Relaxed structures from a DFT study of these cases:
- HfCl4 adsorbed on a full inhibitor layer of methanesulfonic acid (bound by MeSO3H + OH* → CH3SO3* + H2O; 4.2 per nm²) on amorphous HfO2 with 6.7 OH per nm²
- the reaction [CH3O3S]* + HfCl4 → Cl* + [CH3O3S]HfCl3* at a full inhibitor layer of methanesulfonic acid (bound by MeSO3H + OH* → CH3SO3* + H2O; 4.2 per nm²) on amorphous HfO2 with 6.7 OH per nm²
- the reaction HfCl4 → HfCl3* + Cl* at a full inhibitor layer of methanesulfonic acid (bound by MeSO3H + OH* → CH3SO3* + H2O; 4.2 per nm²) on amorphous HfO2 with 6.7 OH per nm²
- the reaction O-H* + HfCl4 → O-HfCl3* + HCl at a full inhibitor layer of methanesulfonic acid (bound by MeSO3H + OH* → CH3SO3* + H2O; 4.2 per nm²) on amorphous HfO2 with 6.7 OH per nm²
- HfCl4 adsorbed on a full inhibitor layer of methanesulfonic acid (bound by MeSO3H + OH* → CH3SO3* + H2O; 4.2 per nm²), less one molecule per cell, on amorphous HfO2 with 6.7 OH per nm²
- the reaction O-H* + HfCl4 → O-HfCl3* + HCl at a full inhibitor layer of methanesulfonic acid (bound by MeSO3H + OH* → CH3SO3* + H2O; 4.2 per nm²), less one molecule per cell, on amorphous HfO2 with 6.7 OH per nm²
- the reaction HfCl4 → HfCl3* + Cl* at a full inhibitor layer of methanesulfonic acid (bound by MeSO3H + OH* → CH3SO3* + H2O; 4.2 per nm²), less one molecule per cell, on amorphous HfO2 with 6.7 OH per nm²
- the reaction [CH3O3S]* + HfCl4 → Cl* + [CH3O3S]HfCl3* at a full inhibitor layer of methanesulfonic acid (bound by MeSO3H + OH* → CH3SO3* + H2O; 4.2 per nm²), less one molecule per cell, on amorphous HfO2 with 6.7 OH per nm²

They can include metastable forms and reference structures, such as a clean host or a free molecule. Learned potentials proposed many of the starting structures, and made any amorphous part.

A slab (C4H22Hf28O71S4), relaxed in r2SCAN+rVV10 with the first 49 atoms held:
129
Lattice="11.0452 0 0 -0.3012 10.8186 0 0 0 30" pbc="T T F"
H 3.936 6.808 6
O 4.147 7.473 6.655
H 0.503 1.544 7.021
H 2.618 3.776 7.005
O 1.034 0.885 7.479
O 1.971 3.436 7.627
H 6.892 8.544 7.691
O 1.544 9.102 7.87
O 9.528 8.735 8.066
Hf 3.057 7.979 8.209
H 4.377 10.627 8.22
O 2.018 6.307 8.3
O 4.565 9.685 8.312
O 6.901 8.257 8.61
Hf -0.088 9.996 8.559
O 10.165 4.413 8.75
Hf 2.333 1.742 8.914
O 4.261 1.958 8.916
Hf 1.026 4.792 8.981
H 6.879 6.044 8.958
O 9.872 0.572 9.287
O 6.962 5.309 9.578
O 7.571 2.533 9.751
Hf 8.725 8.243 9.782
O 1.72 0.124 9.932
Hf 5.617 9.168 10.042
O 1.548 3.061 10.13
Hf 8.717 4.309 10.109
O 3.958 7.954 10.117
Hf 5.618 2.347 10.356
O 9.403 6.454 10.389
O 10.53 9.066 10.431
O 5.564 0.263 10.567
Hf 8.797 1.012 10.78
O 7.66 9.826 10.836
O 0.983 5.385 10.872
O 5.046 4.194 10.951
O 6.887 7.56 10.973
O 9.74 2.813 11.216
Hf 6.206 5.764 11.69
O 1.466 8.172 11.661
Hf 0.733 10.249 11.7
Hf -0.152 6.857 11.828
Hf 0.517 3.438 11.92
O 7.726 4.499 11.956
O 4.279 2.079 12.061
O 6.846 1.814 12.203
Hf 3.387 7.977 12.179
O 5.192 9.052 12.168
O 10.011 0.174 12.213
O 1.036 1.492 12.351
O 4.158 6.117 12.363
O 10.336 5.031 12.638
O 2.831 10.186 12.562
Hf 5.184 0.31 12.667
Hf 4.027 3.943 12.793
O 9.362 8.101 12.761
Hf 7.351 8.731 12.776
O 2.089 4.003 13.27
Hf 7.505 3.195 13.54
O 6.716 6.913 13.452
O 5.791 4.341 13.58
O 6.665 10.487 13.61
O 0.435 9.9 13.677
O 0.369 6.893 13.936
Hf 10.795 1.048 13.954
O 8.87 1.749 14.103
O -0.027 3.108 14.208
O 2.895 8.103 14.199
O 4.367 0.309 14.609
O 8.289 4.856 14.551
Hf 2.26 10.055 14.632
Hf 10.313 5.11 14.653
Hf 10.103 8.591 14.707
O 3.885 3.09 14.928
O 7.912 8.711 14.887
H 5.816 4.897 15.026
O 1.664 1.12 15.08
O 6.612 2.061 15.078
Hf 7.958 0.314 15.237
Hf 1.843 3.184 15.24
Hf 7.526 6.623 15.275
O 9.61 10.528 15.303
Hf 1.796 6.975 15.538
O 9.527 6.816 15.638
O 1.03 5.049 15.694
O 0.823 8.733 15.815
O 6.029 5.328 15.925
Hf 4.935 1.679 15.988
O 3.526 6.151 16.044
O 6.411 0.097 16.646
O 9.547 4.061 16.632
O 3.161 9.507 16.629
O 8.887 1.715 16.93
H 5.81 10.051 16.944
O 0.214 2.389 16.974
O 2.83 3.546 17.166
Hf 4.427 4.974 17.22
S 9.863 2.773 17.25
O 7.088 7.433 17.264
H 1.124 0.214 17.448
H 6.446 3.28 17.399
O 5.495 3.119 17.465
O 3.791 0.836 17.645
O 1.47 7.006 17.771
H 2.176 3.616 17.879
S 3.002 10.269 17.891
C 1.287 10.438 18.235
H 0.862 9.436 18.253
O 5.87 5.797 18.588
S 6.985 6.785 18.601
O 3.305 5.807 18.859
S 1.845 6.134 18.896
C 9.684 2.991 18.986
O 1.049 4.943 19.048
O 3.643 9.622 19.007
O 8.21 6.229 19.089
H 1.512 0.124 19.198
H 8.648 3.267 19.173
H 10.353 3.787 19.298
H 5.489 8.461 19.309
H 9.924 2.045 19.467
C 6.442 8.073 19.664
H 7.205 8.85 19.656
H 2.295 8.021 20.198
C 1.665 7.141 20.324
H 0.612 7.411 20.395
H 6.34 7.648 20.661
H 1.969 6.553 21.188

A slab (C4H22Hf28O71S4), relaxed in r2SCAN+rVV10 with the first 49 atoms held:
129
Lattice="11.0452 0 0 -0.3012 10.8186 0 0 0 30" pbc="T T F"
H 3.936 6.808 6
O 4.147 7.473 6.655
H 0.503 1.544 7.021
H 2.618 3.776 7.005
O 1.034 0.885 7.479
O 1.971 3.436 7.627
H 6.892 8.544 7.691
O 1.544 9.102 7.87
O 9.528 8.735 8.066
Hf 3.057 7.979 8.209
H 4.377 10.627 8.22
O 2.018 6.307 8.3
O 4.565 9.685 8.312
O 6.901 8.257 8.61
Hf -0.088 9.996 8.559
O 10.165 4.413 8.75
Hf 2.333 1.742 8.914
O 4.261 1.958 8.916
Hf 1.026 4.792 8.981
H 6.879 6.044 8.958
O 9.872 0.572 9.287
O 6.962 5.309 9.578
O 7.571 2.533 9.751
Hf 8.725 8.243 9.782
O 1.72 0.124 9.932
Hf 5.617 9.168 10.042
O 1.548 3.061 10.13
Hf 8.717 4.309 10.109
O 3.958 7.954 10.117
Hf 5.618 2.347 10.356
O 9.403 6.454 10.389
O 10.53 9.066 10.431
O 5.564 0.263 10.567
Hf 8.797 1.012 10.78
O 7.66 9.826 10.836
O 0.983 5.385 10.872
O 5.046 4.194 10.951
O 6.887 7.56 10.973
O 9.74 2.813 11.216
Hf 6.206 5.764 11.69
O 1.466 8.172 11.661
Hf 0.733 10.249 11.7
Hf -0.152 6.857 11.828
Hf 0.517 3.438 11.92
O 7.726 4.499 11.956
O 4.279 2.079 12.061
O 6.846 1.814 12.203
Hf 3.387 7.977 12.179
O 5.192 9.052 12.168
O 9.971 0.171 12.236
O 1.004 1.482 12.325
O 4.154 6.129 12.352
O 10.335 5.05 12.647
O 2.791 10.172 12.563
Hf 5.207 0.318 12.661
Hf 4.024 3.946 12.787
O 9.387 8.098 12.803
Hf 7.365 8.734 12.782
O 2.075 4.045 13.239
O 6.725 6.921 13.457
Hf 7.457 3.19 13.562
O 5.787 4.391 13.573
O 6.686 10.481 13.613
O 0.418 9.885 13.688
Hf 10.757 1.045 13.952
O 0.402 6.874 13.968
O 8.838 1.778 14.181
O -0.036 3.108 14.151
O 2.976 8.11 14.264
O 4.382 0.25 14.539
O 8.275 4.856 14.559
Hf 10.29 5.084 14.668
Hf 10.117 8.6 14.737
Hf 2.239 10.077 14.656
O 3.897 3.029 14.761
O 7.922 8.699 14.903
O 1.638 1.147 14.967
O 6.493 2.012 15.029
H 5.825 4.935 14.998
Hf 1.845 3.179 15.15
Hf 7.903 0.33 15.275
Hf 7.531 6.634 15.28
O 9.583 10.526 15.315
Hf 1.827 6.903 15.476
O 9.539 6.814 15.654
O 0.968 4.974 15.759
O 3.429 5.715 15.751
O 0.95 8.738 15.834
O 6.026 5.34 15.922
Hf 4.786 1.61 15.978
O 9.514 3.979 16.605
O 6.316 0.116 16.671
O 3.105 10.735 16.774
O 0.136 2.24 16.87
O 8.781 1.676 16.994
O 3.089 2.944 16.977
H 5.725 10.095 17.043
Hf 4.395 4.77 17.077
S 9.829 2.696 17.231
H 6.547 3.148 17.279
O 7.008 7.463 17.255
O 5.593 3.047 17.39
O 1.818 7.025 17.691
H 2.776 2.616 17.836
H 0.951 0.24 17.995
H 0.973 9.3 18.018
S 2.916 10.586 18.286
O 5.314 6.145 18.422
S 6.698 6.718 18.504
C 1.2 10.255 18.489
O 2.927 5.062 18.61
S 1.864 6.089 18.837
O 3.697 9.468 18.76
O 3.509 1.051 18.895
O 7.681 5.746 18.876
C 9.79 2.953 18.968
H 8.805 3.343 19.22
H 10.557 3.685 19.21
O 0.605 5.513 19.194
H 5.769 8.66 19.44
H 9.969 1.995 19.452
H 1.007 10.25 19.561
C 6.558 7.967 19.732
H 7.523 8.466 19.796
H 3.392 7.502 19.92
C 2.453 7.034 20.198
H 1.706 7.792 20.423
H 6.318 7.475 20.672
H 2.565 6.346 21.033

A slab (C4Cl4H22Hf29O71S4), relaxed in r2SCAN+rVV10 with the first 49 atoms held:
134
Lattice="11.0452 0 0 -0.3012 10.8186 0 0 0 30" pbc="T T F"
H 3.936 6.808 6
O 4.147 7.473 6.655
H 0.503 1.544 7.021
H 2.618 3.776 7.005
O 1.034 0.885 7.479
O 1.971 3.436 7.627
H 6.892 8.544 7.691
O 1.544 9.102 7.87
O 9.528 8.735 8.066
Hf 3.057 7.979 8.209
H 4.377 10.627 8.22
O 2.018 6.307 8.3
O 4.565 9.685 8.312
O 6.901 8.257 8.61
Hf -0.088 9.996 8.559
O 10.165 4.413 8.75
Hf 2.333 1.742 8.914
O 4.261 1.958 8.916
Hf 1.026 4.792 8.981
H 6.879 6.044 8.958
O 9.872 0.572 9.287
O 6.962 5.309 9.578
O 7.571 2.533 9.751
Hf 8.725 8.243 9.782
O 1.72 0.124 9.932
Hf 5.617 9.168 10.042
O 1.548 3.061 10.13
Hf 8.717 4.309 10.109
O 3.958 7.954 10.117
Hf 5.618 2.347 10.356
O 9.403 6.454 10.389
O 10.53 9.066 10.431
O 5.564 0.263 10.567
Hf 8.797 1.012 10.78
O 7.66 9.826 10.836
O 0.983 5.385 10.872
O 5.046 4.194 10.951
O 6.887 7.56 10.973
O 9.74 2.813 11.216
Hf 6.206 5.764 11.69
O 1.466 8.172 11.661
Hf 0.733 10.249 11.7
Hf -0.152 6.857 11.828
Hf 0.517 3.438 11.92
O 7.726 4.499 11.956
O 4.279 2.079 12.061
O 6.846 1.814 12.203
Hf 3.387 7.977 12.179
O 5.192 9.052 12.168
O 9.993 0.185 12.23
O 1.03 1.494 12.355
O 4.164 6.117 12.362
O 10.334 5.031 12.631
O 2.825 10.189 12.557
Hf 5.155 0.309 12.67
Hf 4.044 3.949 12.796
O 9.366 8.099 12.758
Hf 7.355 8.714 12.764
O 2.106 4.005 13.258
Hf 7.509 3.184 13.544
O 6.716 6.903 13.463
O 5.808 4.338 13.571
O 6.659 10.482 13.553
O 0.426 9.911 13.676
O 0.364 6.896 13.937
Hf 10.792 1.053 13.969
O 8.868 1.746 14.168
O -0.033 3.115 14.211
O 2.903 8.109 14.199
O 4.341 0.345 14.612
O 8.292 4.832 14.576
Hf 10.307 5.125 14.639
Hf 2.244 10.062 14.641
Hf 10.112 8.59 14.715
O 7.908 8.735 14.869
O 3.936 3.12 14.981
H 5.839 4.821 15.05
O 1.645 1.14 15.093
O 6.598 2.045 15.074
Hf 7.943 0.221 15.172
Hf 1.859 3.197 15.21
Hf 7.499 6.597 15.296
O 9.612 10.53 15.332
Hf 1.819 6.952 15.536
O 9.499 6.819 15.625
O 0.994 5.048 15.69
O 0.836 8.74 15.8
Hf 4.979 1.668 16.032
O 6.05 5.216 15.959
O 3.503 6.003 15.961
O 6.444 0.049 16.569
O 3.179 9.577 16.567
O 9.534 4.046 16.69
O 8.769 1.743 17.12
O 0.113 2.281 17.083
O 2.703 3.449 17.102
Hf 4.394 4.828 17.182
O 7.022 7.459 17.224
H 6.031 10.18 17.233
S 9.868 2.847 17.416
O 5.217 2.89 17.737
O 1.581 7.105 17.722
H 1.425 0.236 17.882
O 4.136 0.589 17.943
H 8.186 1.51 17.949
H 2.177 3.386 17.915
S 3.211 10.015 17.97
H 1.042 9.342 18.397
O 5.67 5.907 18.504
S 6.949 6.659 18.495
C 1.569 10.287 18.516
O 8.108 5.846 18.707
O 3.199 5.617 18.765
S 1.805 6.129 18.819
O 3.91 9.096 18.809
O 0.817 5.09 18.867
C 9.68 3.102 19.132
H 8.672 3.476 19.309
Cl 7.256 0.828 19.369
H 10.421 3.851 19.401
Hf 5.005 2.007 19.591
H 9.857 2.155 19.639
H 5.898 8.445 19.605
H 1.63 10.621 19.552
C 6.785 7.838 19.78
H 7.685 8.45 19.789
Cl 2.727 2.677 20.018
C 1.752 7.054 20.309
H 2.508 7.836 20.262
H 0.749 7.464 20.41
H 6.693 7.275 20.707
Cl 5.984 3.718 20.864
H 1.962 6.356 21.117
Cl 4.635 0.25 21.194

A slab (C4Cl3H21Hf29O71S4), relaxed in r2SCAN+rVV10 with the first 49 atoms held:
132
Lattice="11.0452 0 0 -0.3012 10.8186 0 0 0 30" pbc="T T F"
H 3.936 6.808 6
O 4.147 7.473 6.655
H 0.503 1.544 7.021
H 2.618 3.776 7.005
O 1.034 0.885 7.479
O 1.971 3.436 7.627
H 6.892 8.544 7.691
O 1.544 9.102 7.87
O 9.528 8.735 8.066
Hf 3.057 7.979 8.209
H 4.377 10.627 8.22
O 2.018 6.307 8.3
O 4.565 9.685 8.312
O 6.901 8.257 8.61
Hf -0.088 9.996 8.559
O 10.165 4.413 8.75
Hf 2.333 1.742 8.914
O 4.261 1.958 8.916
Hf 1.026 4.792 8.981
H 6.879 6.044 8.958
O 9.872 0.572 9.287
O 6.962 5.309 9.578
O 7.571 2.533 9.751
Hf 8.725 8.243 9.782
O 1.72 0.124 9.932
Hf 5.617 9.168 10.042
O 1.548 3.061 10.13
Hf 8.717 4.309 10.109
O 3.958 7.954 10.117
Hf 5.618 2.347 10.356
O 9.403 6.454 10.389
O 10.53 9.066 10.431
O 5.564 0.263 10.567
Hf 8.797 1.012 10.78
O 7.66 9.826 10.836
O 0.983 5.385 10.872
O 5.046 4.194 10.951
O 6.887 7.56 10.973
O 9.74 2.813 11.216
Hf 6.206 5.764 11.69
O 1.466 8.172 11.661
Hf 0.733 10.249 11.7
Hf -0.152 6.857 11.828
Hf 0.517 3.438 11.92
O 7.726 4.499 11.956
O 4.279 2.079 12.061
O 6.846 1.814 12.203
Hf 3.387 7.977 12.179
O 5.192 9.052 12.168
O 10.012 0.172 12.208
O 1.035 1.487 12.344
O 4.15 6.107 12.352
O 10.34 5.028 12.634
O 2.837 10.185 12.564
Hf 5.185 0.311 12.669
Hf 4.027 3.962 12.766
O 9.354 8.1 12.759
Hf 7.342 8.727 12.785
O 2.115 3.95 13.303
Hf 7.518 3.181 13.535
O 6.689 6.909 13.459
O 5.784 4.302 13.555
O 6.653 10.486 13.613
O 0.434 9.896 13.672
Hf 10.796 1.045 13.949
O 0.353 6.893 13.935
O 8.865 1.725 14.095
O -0.04 3.103 14.19
O 2.889 8.103 14.197
O 8.267 4.859 14.527
O 4.337 0.364 14.613
Hf 2.249 10.049 14.63
Hf 10.286 5.099 14.654
Hf 10.094 8.574 14.706
O 7.906 8.71 14.889
H 5.837 4.814 14.981
O 1.671 1.119 15.072
O 6.603 2.062 15.068
Hf 7.979 0.283 15.247
O 3.929 3.217 15.18
Hf 1.808 3.168 15.288
Hf 7.491 6.596 15.291
O 9.623 10.514 15.298
Hf 1.775 6.961 15.538
O 9.499 6.805 15.634
O 0.99 5.044 15.697
O 0.827 8.74 15.809
O 6.022 5.215 15.895
Hf 4.993 1.652 16.009
O 3.496 6.111 15.979
O 6.423 0.08 16.63
O 9.506 3.999 16.57
O 3.182 9.562 16.624
O 8.818 1.659 16.887
O 0.139 2.308 16.913
Hf 4.339 4.806 17.061
S 9.797 2.717 17.209
O 2.627 3.459 17.226
H 5.962 10.142 17.202
O 7.013 7.382 17.253
H 1.24 0.305 17.505
O 5.261 2.901 17.729
O 1.497 7.025 17.751
O 3.973 0.702 17.889
H 1.955 3.642 17.903
S 3.019 10.139 17.967
H 0.828 9.469 18.18
C 1.32 10.438 18.263
O 5.682 5.737 18.439
S 6.912 6.557 18.504
O 3.22 5.617 18.755
O 8.101 5.816 18.789
S 1.798 6.054 18.829
C 9.606 2.926 18.939
O 0.888 4.939 18.897
O 3.586 9.349 19.018
H 8.583 3.261 19.105
H 1.546 0.055 19.257
H 10.311 3.68 19.275
H 9.78 1.961 19.41
Hf 5 2.06 19.456
H 5.681 8.259 19.549
C 6.593 7.711 19.783
Cl 6.521 0.335 19.93
H 7.446 8.382 19.856
C 1.685 6.967 20.323
H 2.364 7.815 20.262
H 0.65 7.288 20.425
Cl 2.874 2.08 20.492
H 6.475 7.135 20.699
Cl 5.969 3.679 20.843
H 1.958 6.293 21.132

A slab (C4Cl4H22Hf29O71S4), relaxed in r2SCAN+rVV10 with the first 49 atoms held:
134
Lattice="11.0452 0 0 -0.3012 10.8186 0 0 0 30" pbc="T T F"
H 3.936 6.808 6
O 4.147 7.473 6.655
H 0.503 1.544 7.021
H 2.618 3.776 7.005
O 1.034 0.885 7.479
O 1.971 3.436 7.627
H 6.892 8.544 7.691
O 1.544 9.102 7.87
O 9.528 8.735 8.066
Hf 3.057 7.979 8.209
H 4.377 10.627 8.22
O 2.018 6.307 8.3
O 4.565 9.685 8.312
O 6.901 8.257 8.61
Hf -0.088 9.996 8.559
O 10.165 4.413 8.75
Hf 2.333 1.742 8.914
O 4.261 1.958 8.916
Hf 1.026 4.792 8.981
H 6.879 6.044 8.958
O 9.872 0.572 9.287
O 6.962 5.309 9.578
O 7.571 2.533 9.751
Hf 8.725 8.243 9.782
O 1.72 0.124 9.932
Hf 5.617 9.168 10.042
O 1.548 3.061 10.13
Hf 8.717 4.309 10.109
O 3.958 7.954 10.117
Hf 5.618 2.347 10.356
O 9.403 6.454 10.389
O 10.53 9.066 10.431
O 5.564 0.263 10.567
Hf 8.797 1.012 10.78
O 7.66 9.826 10.836
O 0.983 5.385 10.872
O 5.046 4.194 10.951
O 6.887 7.56 10.973
O 9.74 2.813 11.216
Hf 6.206 5.764 11.69
O 1.466 8.172 11.661
Hf 0.733 10.249 11.7
Hf -0.152 6.857 11.828
Hf 0.517 3.438 11.92
O 7.726 4.499 11.956
O 4.279 2.079 12.061
O 6.846 1.814 12.203
Hf 3.387 7.977 12.179
O 5.192 9.052 12.168
O 9.974 0.203 12.255
O 4.173 6.132 12.348
O 1.03 1.485 12.352
O 10.314 5.052 12.64
O 2.833 10.179 12.583
Hf 5.173 0.319 12.667
Hf 4.018 3.967 12.746
O 9.362 8.11 12.761
Hf 7.357 8.707 12.772
O 2.073 4.072 13.203
O 6.731 6.888 13.476
Hf 7.469 3.2 13.56
O 5.786 4.365 13.568
O 6.662 10.477 13.561
O 0.416 9.917 13.674
Hf 10.784 1.061 13.985
O 0.366 6.904 13.963
O -0.016 3.131 14.134
O 8.853 1.769 14.227
O 2.94 8.05 14.219
Hf 2.246 10.03 14.638
O 4.413 0.264 14.666
O 3.858 3.038 14.651
O 8.3 4.789 14.657
Hf 10.336 5.159 14.656
Hf 10.107 8.592 14.717
O 7.879 8.736 14.884
O 1.722 1.121 15.039
O 6.523 1.974 15.033
Hf 1.857 3.205 15.128
Hf 7.923 0.241 15.178
H 5.688 4.881 15.189
Hf 7.484 6.58 15.319
O 9.586 10.541 15.333
O 9.474 6.83 15.611
Hf 1.891 6.971 15.618
O 1.101 5.046 15.651
O 0.828 8.741 15.77
Hf 4.762 1.797 15.906
O 6.004 5.214 16.075
O 3.492 5.969 16.294
O 3.152 9.434 16.554
O 0.113 2.315 16.652
O 9.843 4.354 16.816
O 3.21 3.199 16.932
H 6.657 3.31 16.928
O 6.846 0.194 17.024
O 7.028 7.486 17.244
O 8.806 2.235 17.323
H 1.265 0.335 17.412
S 10.082 3.027 17.364
H 6.378 10.118 17.359
O 5.997 2.848 17.475
O 4.004 0.697 17.581
Hf 4.487 4.976 17.611
H 2.977 2.89 17.83
O 1.577 7.322 17.755
S 3.073 10.179 17.833
C 1.394 10.543 18.206
H 0.863 9.597 18.279
S 7.136 6.843 18.603
O 6.154 5.722 18.654
Hf 7.229 1.575 18.781
O 3.545 6.433 18.901
O 8.466 6.444 18.932
S 2.053 6.515 18.911
O 3.656 9.451 18.914
C 10.616 3.135 19.026
H 0.639 3.321 18.989
O 1.415 5.236 18.977
H 1.703 0.263 19.154
Cl 9.02 0.027 19.33
H 5.521 8.314 19.449
H 10.385 2.189 19.509
H 10.109 3.966 19.506
Cl 3.986 3.582 19.651
C 6.527 8.018 19.742
H 7.211 8.866 19.758
Cl 5.783 0.515 20.25
Cl 7.688 3.352 20.223
C 1.653 7.442 20.344
H 0.573 7.582 20.343
H 2.19 8.387 20.315
H 6.514 7.521 20.711
H 1.961 6.841 21.198

A slab (C4H22Hf28O71S4), relaxed in r2SCAN+rVV10 with the first 49 atoms held:
129
Lattice="11.0452 0 0 -0.3012 10.8186 0 0 0 30" pbc="T T F"
H 3.936 6.808 6
O 4.147 7.473 6.655
H 0.503 1.544 7.021
H 2.618 3.776 7.005
O 1.034 0.885 7.479
O 1.971 3.436 7.627
H 6.892 8.544 7.691
O 1.544 9.102 7.87
O 9.528 8.735 8.066
Hf 3.057 7.979 8.209
H 4.377 10.627 8.22
O 2.018 6.307 8.3
O 4.565 9.685 8.312
O 6.901 8.257 8.61
Hf -0.088 9.996 8.559
O 10.165 4.413 8.75
Hf 2.333 1.742 8.914
O 4.261 1.958 8.916
Hf 1.026 4.792 8.981
H 6.879 6.044 8.958
O 9.872 0.572 9.287
O 6.962 5.309 9.578
O 7.571 2.533 9.751
Hf 8.725 8.243 9.782
O 1.72 0.124 9.932
Hf 5.617 9.168 10.042
O 1.548 3.061 10.13
Hf 8.717 4.309 10.109
O 3.958 7.954 10.117
Hf 5.618 2.347 10.356
O 9.403 6.454 10.389
O 10.53 9.066 10.431
O 5.564 0.263 10.567
Hf 8.797 1.012 10.78
O 7.66 9.826 10.836
O 0.983 5.385 10.872
O 5.046 4.194 10.951
O 6.887 7.56 10.973
O 9.74 2.813 11.216
Hf 6.206 5.764 11.69
O 1.466 8.172 11.661
Hf 0.733 10.249 11.7
Hf -0.152 6.857 11.828
Hf 0.517 3.438 11.92
O 7.726 4.499 11.956
O 4.279 2.079 12.061
O 6.846 1.814 12.203
Hf 3.387 7.977 12.179
O 5.192 9.052 12.168
O 10.01 0.174 12.214
O 1.036 1.491 12.352
O 4.158 6.118 12.365
O 10.336 5.031 12.639
O 2.831 10.186 12.563
Hf 5.184 0.309 12.666
Hf 4.027 3.941 12.795
O 9.362 8.1 12.764
Hf 7.351 8.731 12.775
O 2.089 4.003 13.27
Hf 7.505 3.194 13.539
O 6.715 6.913 13.452
O 5.791 4.342 13.582
O 6.666 10.488 13.608
O 0.436 9.9 13.678
O 0.37 6.894 13.937
Hf 10.796 1.049 13.954
O 8.87 1.749 14.104
O -0.027 3.108 14.21
O 2.896 8.103 14.201
O 4.369 0.307 14.609
O 8.29 4.857 14.551
Hf 2.259 10.054 14.633
Hf 10.313 5.112 14.653
Hf 10.104 8.592 14.708
O 3.886 3.09 14.925
O 7.912 8.713 14.887
H 5.816 4.898 15.019
O 1.664 1.12 15.082
O 6.612 2.06 15.077
Hf 7.958 0.312 15.235
Hf 1.843 3.184 15.241
Hf 7.527 6.624 15.274
O 9.611 10.529 15.305
Hf 1.798 6.975 15.538
O 9.527 6.817 15.638
O 1.032 5.051 15.694
O 0.825 8.733 15.816
O 6.028 5.33 15.921
Hf 4.935 1.678 15.985
O 3.528 6.153 16.047
O 6.415 0.099 16.647
O 9.549 4.066 16.633
O 3.16 9.51 16.635
O 8.895 1.719 16.933
O 0.22 2.397 16.974
H 5.817 10.054 16.954
O 2.835 3.55 17.166
Hf 4.433 4.975 17.22
S 9.869 2.779 17.251
O 7.085 7.437 17.263
H 1.119 0.213 17.434
H 6.449 3.281 17.39
O 5.499 3.119 17.46
O 3.789 0.841 17.647
O 1.47 7.003 17.776
H 2.183 3.617 17.881
S 2.997 10.276 17.894
C 1.281 10.449 18.231
H 0.856 9.447 18.265
O 5.888 5.786 18.587
S 6.986 6.792 18.603
O 3.319 5.819 18.859
S 1.856 6.135 18.901
C 9.694 2.999 18.988
O 3.631 9.631 19.015
O 1.069 4.939 19.061
O 8.217 6.26 19.1
H 1.505 0.15 19.186
H 8.654 3.258 19.179
H 10.353 3.807 19.294
H 5.453 8.438 19.303
H 9.952 2.058 19.47
H 7.16 8.872 19.641
C 6.417 8.076 19.658
H 2.287 8.033 20.196
C 1.672 7.143 20.329
H 0.615 7.395 20.409
H 6.328 7.656 20.658
H 1.994 6.562 21.19
